Relaxed surfaces of Ag2Hg2InAsSe6 (Cm)

Miller indices refer to the conventional cell with roughly a = 7.3 Å, b = 12.8 Å, c = 7.7 Å, beta = 95.5°. A slab's termination, or an adsorbate's site, needn't be the most stable one. Unless it was free, the lattice is the bulk crystal's, which may come from another functional.

A (111) slab (6 Ag, 3 As, 6 Hg, 3 In and 18 Se atoms), relaxed in r2SCAN+rVV10 with the first 12 atoms held:
36
Lattice="7.0572 0 0 -3.0202 10.2112 0 0 0 27.1018" pbc="T T F"
Se 5.457 4.82 11.537
Ag 1.447 0.77 12.532
Hg 0.597 5.935 12.564
Se 1.774 3.366 13.091
Se 4.078 8.813 13.229
In 4.251 3.892 13.604
Ag 1.461 9.781 13.764
Se 5.524 1.884 14.613
Se 0.458 7.454 14.624
As -1.871 7.871 15.175
Se 4.181 5.712 15.549
Hg 0.933 3.012 15.565
Se 1.711 8.807 7.011
Hg 3.236 10.052 8.47
Se 3.709 2.514 8.643
Se -1.94 7.455 8.655
Ag 4.588 4.913 8.774
In 0.532 8.023 9.128
Ag 1.602 3.52 9.89
Se -0.089 1.455 10.25
Se 1.896 6.134 10.322
As 4.561 1.893 10.766
Hg 4.379 7.325 11.156
Se 0.594 9.891 11.169
Se 1.958 0.578 16.134
Hg 4.162 1.998 16.844
Ag 2.055 6.64 16.751
Se 2.503 9.34 17.131
Se 0.546 4.657 17.54
Ag 4.977 5.659 18.145
In -2.321 10.103 18.301
Hg 0.656 8.454 18.514
Se 3.965 3.335 19.009
As 1.652 3.788 19.531
Se -1.519 7.859 19.495
Se 0.543 1.768 20.061

A (001) slab (4 Ag, 2 As, 4 Hg, 2 In and 12 Se atoms), relaxed in r2SCAN+rVV10 with the first 9 atoms held:
24
Lattice="6.9584 0 0 3.4792 6.14 0 0 0 29.0303" pbc="T T F"
Se 5.834 0 12.846
Se 2.557 1.976 13.448
Se 6.036 4.164 13.448
As 3.796 0 14.131
Ag 7.072 1.744 14.515
Ag 3.592 4.396 14.515
Se 2.016 0 16.722
Se 5.683 2.155 16.765
Se 9.162 3.985 16.765
Ag 5.479 5.473 8.667
Se 3.854 0.897 8.777
Se 3.445 4.231 9.332
Se 7.235 2.388 9.581
In 5.891 0.264 10.196
Hg 2.514 1.753 10.889
Hg 5.55 3.881 10.97
In 4.449 0.001 17.582
Hg 7.86 1.907 18.233
Hg 4.33 4.292 18.272
Se 8.188 5.898 20.199
Ag 5.959 2.031 20.578
Se 1.65 2.07 20.697
Se 4.679 4.302 20.8
As 6.122 6.137 21.424
